Relaxed structures: Pm-3m MgAg(100) on R-3c LaAlO3(01-12)

5 cells of MgAg(100) on 2 of LaAlO3(01-12), with [02-1] along [2-201]; the film is strained by +3.0% and +2.8% in the plane and −3.5% along its normal. The learned potential PET-MAD placed the film on the substrate, for up to three pairs of terminations. DFT then relaxed up to 6 Å on each side of the interface, with the rest of the substrate held and the rest of the film rigid, and the same atoms of each slab alone.

The interface (20 Ag, 20 Al, 20 La, 20 Mg and 60 O atoms), relaxed in r2SCAN+rVV10:
140
Lattice="5.3394 5.3496 0 -5.3394 5.3496 0 0 0 44.8" pbc="T T F"
O -0.032 0.325 6.606
O -0.032 5.674 6.606
La -0.033 2.429 6.878
La -0.033 7.779 6.878
O -1.373 3.921 8.389
O 1.272 3.896 8.399
Al -0.04 5.266 8.398
O 1.272 9.245 8.399
O -1.373 9.271 8.389
Al -0.04 10.616 8.398
O -1.364 1.41 8.642
O 1.316 1.389 8.639
O 1.316 6.739 8.639
O -1.364 6.76 8.642
Al -2.706 2.71 8.723
Al 2.634 2.71 8.723
La -2.716 5.379 10.338
La 2.624 5.379 10.338
O -0.031 5.194 10.37
O -0.031 10.543 10.37
La -0.044 2.684 10.463
O -2.698 2.849 10.491
O 2.642 2.849 10.491
La -0.044 8.033 10.463
O 1.229 1.413 12.211
O -1.441 6.612 12.211
O 3.899 6.612 12.211
O 1.229 6.762 12.211
Al 2.639 2.675 12.317
Al -0.031 5.35 12.317
Al 5.309 5.35 12.317
Al 2.639 8.024 12.317
O -1.29 3.937 12.424
O -3.96 4.087 12.424
O 1.38 4.087 12.424
O -1.29 9.287 12.424
O -0.025 0.15 14.207
La -0.025 2.675 14.207
La -2.695 5.35 14.207
La 2.644 5.35 14.207
O -0.025 5.5 14.207
O -2.695 7.874 14.207
O 2.644 7.874 14.207
La -0.025 8.024 14.207
O 1.239 3.937 15.99
O -1.431 4.087 15.99
O 3.909 4.087 15.99
O 1.239 9.287 15.99
Al 2.649 2.675 16.097
Al -0.02 5.35 16.097
Al 5.319 5.35 16.097
Al 2.649 8.024 16.097
O -1.28 1.413 16.203
O -3.949 6.612 16.203
O 1.39 6.612 16.203
O -1.28 6.762 16.203
La -0.015 2.675 17.986
O -2.685 2.825 17.986
O 2.654 2.825 17.986
O -0.015 5.199 17.986
La -2.685 5.35 17.986
La 2.654 5.35 17.986
La -0.015 8.024 17.986
O -0.015 10.549 17.986
O 1.249 1.413 19.77
O -1.42 6.612 19.77
O 3.919 6.612 19.77
O 1.249 6.762 19.77
Al 2.656 2.679 19.865
Al -0.004 5.343 19.879
Al 5.329 5.35 19.882
Al 2.663 8.026 19.856
O -1.266 3.939 19.958
O -3.942 4.09 19.982
O 1.412 4.097 19.978
O -1.27 9.29 20
La -0.006 2.671 21.732
O -2.725 7.869 21.744
O 2.695 7.915 21.725
La 0.004 8.016 21.745
O 0.015 0.158 21.808
La -2.688 5.344 21.789
La 2.695 5.334 21.831
O -0.01 5.439 21.794
O 3.959 4.013 23.52
Al 2.687 8.005 23.539
Al 2.652 2.68 23.571
O 1.228 3.864 23.587
O 1.267 9.272 23.588
O -1.198 1.52 23.744
O -1.484 4.109 23.677
Al 0.096 5.349 23.694
O 1.399 6.689 23.669
O -1.29 6.772 23.694
Al -0.026 0.029 23.778
O -3.861 6.583 23.895
Mg -2.235 5.536 25.09
La 0.019 8.061 25.327
La 0.032 2.729 25.531
O -0.158 5.307 25.528
O -0.134 10.499 25.665
Mg 3.558 5.108 26.946
Ag -2.651 7.561 27.158
Mg -4.194 5.073 27.28
Mg 0.295 5.696 27.374
Mg 2.637 7.84 28.165
Ag 0.171 1.659 28.716
Ag -0.427 8.409 28.657
Ag -1.902 5.348 28.779
Ag 1.668 4.176 28.914
Mg 3.731 5.445 30.171
Mg -3.937 4.389 30.311
Mg 0.504 6.452 30.286
Mg -2.724 7.475 30.277
Mg -0.703 3.455 30.369
Ag 0.43 1.169 31.884
Ag 1.498 4.378 31.884
Ag -1.706 5.448 31.884
Ag 2.566 7.588 31.884
Ag -0.638 8.658 31.884
Mg -0.638 3.309 33.469
Mg -3.842 4.378 33.469
Mg 3.634 5.448 33.469
Mg 0.43 6.518 33.469
Mg -2.774 7.588 33.469
Ag 0.429 1.171 35.025
Ag 1.497 4.38 35.025
Ag -1.707 5.45 35.025
Ag 2.565 7.59 35.025
Ag -0.639 8.66 35.025
Mg -0.639 3.308 36.641
Mg -3.843 4.378 36.641
Mg 3.633 5.448 36.641
Mg 0.429 6.517 36.641
Mg -2.775 7.587 36.641
Ag 0.429 1.168 38.079
Ag 1.497 4.378 38.079
Ag -1.707 5.448 38.079
Ag 2.565 7.588 38.079
Ag -0.639 8.657 38.079

The strained slab of Pm-3m MgAg(100) alone (20 Ag and 20 Mg atoms), relaxed in r2SCAN+rVV10:
40
Lattice="5.3394 5.3496 0 -5.3394 5.3496 0 0 0 24" pbc="T T F"
Mg -0.486 3.149 6.526
Mg -3.688 4.222 6.526
Mg 3.784 5.29 6.527
Mg 0.581 6.361 6.526
Mg -2.621 7.429 6.528
Ag 0.582 1.01 8.009
Ag 1.648 4.22 8.007
Ag -1.552 5.288 8.01
Ag 2.717 7.43 8.008
Ag -0.484 8.501 8.006
Mg -0.486 3.149 9.603
Mg -3.689 4.22 9.602
Mg 3.785 5.289 9.602
Mg 0.582 6.36 9.602
Mg -2.621 7.43 9.602
Ag 0.582 1.01 11.232
Ag 1.65 4.219 11.232
Ag -1.554 5.289 11.232
Ag 2.718 7.429 11.232
Ag -0.486 8.499 11.232
Mg -0.486 3.149 12.818
Mg -3.689 4.219 12.818
Mg 3.786 5.289 12.818
Mg 0.582 6.359 12.818
Mg -2.621 7.429 12.818
Ag 0.581 1.011 14.374
Ag 1.649 4.221 14.374
Ag -1.554 5.291 14.374
Ag 2.717 7.431 14.374
Ag -0.486 8.501 14.374
Mg -0.487 3.149 15.99
Mg -3.69 4.219 15.99
Mg 3.785 5.288 15.99
Mg 0.581 6.358 15.99
Mg -2.622 7.428 15.99
Ag 0.581 1.009 17.428
Ag 1.649 4.219 17.428
Ag -1.554 5.289 17.428
Ag 2.717 7.428 17.428
Ag -0.487 8.498 17.428

The interface (20 Ag, 20 Al, 20 La, 20 Mg and 60 O atoms), relaxed in r2SCAN+rVV10:
140
Lattice="5.3394 5.3496 0 -5.3394 5.3496 0 0 0 46.08" pbc="T T F"
O -0.032 0.325 7.138
O -0.032 5.674 7.138
La -0.033 2.429 7.41
La -0.033 7.779 7.41
O -1.373 3.921 8.921
O 1.272 3.896 8.93
Al -0.04 5.266 8.93
O 1.272 9.245 8.93
O -1.373 9.271 8.921
Al -0.04 10.616 8.93
O -1.364 1.41 9.174
O 1.316 1.389 9.171
O 1.316 6.739 9.171
O -1.364 6.76 9.174
Al -2.706 2.71 9.255
Al 2.634 2.71 9.255
O -0.031 5.194 10.902
La -2.716 5.379 10.87
La 2.624 5.379 10.87
O -0.031 10.543 10.902
La -0.044 2.684 10.995
O -2.698 2.849 11.023
O 2.642 2.849 11.023
La -0.044 8.033 10.995
O 1.229 1.413 12.743
O -1.441 6.612 12.743
O 3.899 6.612 12.743
O 1.229 6.762 12.743
Al 2.639 2.675 12.849
Al -0.031 5.35 12.849
Al 5.309 5.35 12.849
Al 2.639 8.024 12.849
O -1.29 3.937 12.956
O -3.96 4.087 12.956
O 1.38 4.087 12.956
O -1.29 9.287 12.956
O -0.025 0.15 14.739
La -0.025 2.675 14.739
La -2.695 5.35 14.739
La 2.644 5.35 14.739
O -0.025 5.5 14.739
O -2.695 7.874 14.739
O 2.644 7.874 14.739
La -0.025 8.024 14.739
O 1.239 3.937 16.522
O -1.431 4.087 16.522
O 3.909 4.087 16.522
O 1.239 9.287 16.522
Al 2.649 2.675 16.628
Al -0.02 5.35 16.628
Al 5.319 5.35 16.628
Al 2.649 8.024 16.628
O -1.28 1.413 16.735
O -3.949 6.612 16.735
O 1.39 6.612 16.735
O -1.28 6.762 16.735
La -0.015 2.675 18.518
O -2.685 2.825 18.518
O 2.654 2.825 18.518
O -0.015 5.199 18.518
La -2.685 5.35 18.518
La 2.654 5.35 18.518
La -0.015 8.024 18.518
O -0.015 10.549 18.518
O 1.249 1.413 20.301
O -1.42 6.612 20.301
O 3.919 6.612 20.301
O 1.249 6.762 20.301
Al 2.658 2.679 20.387
Al -0.011 5.352 20.417
Al 5.327 5.354 20.42
Al 2.66 8.025 20.388
O -1.275 3.946 20.512
O -3.943 4.095 20.533
O 1.397 4.094 20.523
O -1.274 9.298 20.514
O -2.687 7.886 22.243
O 2.671 7.864 22.241
La 0.001 2.676 22.259
O -0.013 5.496 22.337
La -0.002 8.03 22.258
O -0.019 0.15 22.364
La -2.671 5.347 22.388
La 2.673 5.338 22.393
Al 2.655 2.67 24.026
Al 2.667 8.011 24.018
O -1.353 3.976 24.075
O 1.312 3.967 24.093
O -1.356 9.331 24.141
O 1.322 9.303 24.101
Al 0.008 0.044 24.331
O -1.32 1.445 24.346
O 1.321 1.437 24.335
Al -0.012 5.4 24.267
O -1.323 6.801 24.256
O 1.327 6.772 24.274
La -0.044 2.845 25.846
La 0.012 8.068 25.824
O -0.069 5.191 26.09
O 0.068 10.438 26.183
Ag 3.604 4.955 27.493
Ag -3.388 5.054 27.742
Ag 2.849 7.573 28.049
Ag 0.432 5.872 28.115
Ag 1.541 3.229 28.425
Mg -1.902 7.195 29.513
Mg 0.021 1.029 29.564
Mg -1.143 4.114 29.566
Mg 0.981 8.526 29.651
Mg 2.399 5.359 29.842
Ag 0.089 6.259 31.098
Ag 1.159 3.114 31.219
Ag -3.179 5.251 31.167
Ag -2.083 2.135 31.277
Ag -0.982 9.501 31.254
Mg 0.067 0.976 32.779
Mg -1.001 4.186 32.779
Mg 2.203 5.256 32.779
Mg -2.068 7.395 32.779
Mg 1.135 8.465 32.779
Ag 1.135 3.116 34.364
Ag -3.136 5.256 34.364
Ag 0.067 6.326 34.364
Ag 3.271 7.395 34.364
Ag -1.001 9.535 34.364
Mg 0.066 0.976 35.901
Mg -1.002 4.186 35.901
Mg 2.202 5.255 35.901
Mg -2.07 7.395 35.901
Mg 1.134 8.465 35.901
Ag 1.134 3.116 37.524
Ag -3.137 5.255 37.524
Ag 0.066 6.325 37.524
Ag 3.27 7.395 37.524
Ag -1.001 9.535 37.524
Mg 0.067 0.976 39.007
Mg -1.001 4.186 39.007
Mg 2.203 5.255 39.007
Mg -2.068 7.395 39.007
Mg 1.135 8.465 39.007

The strained slab of Pm-3m MgAg(100) alone (20 Ag and 20 Mg atoms), relaxed in r2SCAN+rVV10:
40
Lattice="5.3394 5.3496 0 -5.3394 5.3496 0 0 0 24" pbc="T T F"
Ag -2.106 2.14 6.554
Ag 1.097 3.21 6.554
Ag -3.174 5.35 6.554
Ag 0.03 6.42 6.554
Ag -1.038 9.629 6.554
Mg 0.03 1.069 8.041
Mg -1.038 4.279 8.041
Mg 2.165 5.349 8.041
Mg -2.106 7.489 8.041
Mg 1.097 8.559 8.041
Ag -2.106 2.139 9.614
Ag 1.097 3.209 9.614
Ag -3.174 5.349 9.614
Ag 0.03 6.419 9.614
Ag -1.038 9.629 9.614
Mg 0.03 1.069 11.19
Mg -1.038 4.279 11.19
Mg 2.166 5.348 11.19
Mg -2.106 7.488 11.19
Mg 1.098 8.558 11.19
Ag -2.106 2.139 12.776
Ag 1.098 3.209 12.776
Ag -3.174 5.348 12.776
Ag 0.03 6.418 12.776
Ag -1.038 9.628 12.776
Mg 0.029 1.069 14.312
Mg -1.039 4.278 14.312
Mg 2.165 5.348 14.312
Mg -2.107 7.488 14.312
Mg 1.097 8.558 14.312
Ag -2.107 2.139 15.935
Ag 1.097 3.209 15.935
Ag -3.174 5.348 15.935
Ag 0.029 6.418 15.935
Ag -1.039 9.628 15.935
Mg 0.03 1.069 17.418
Mg -1.038 4.278 17.418
Mg 2.166 5.348 17.418
Mg -2.106 7.488 17.418
Mg 1.098 8.558 17.418
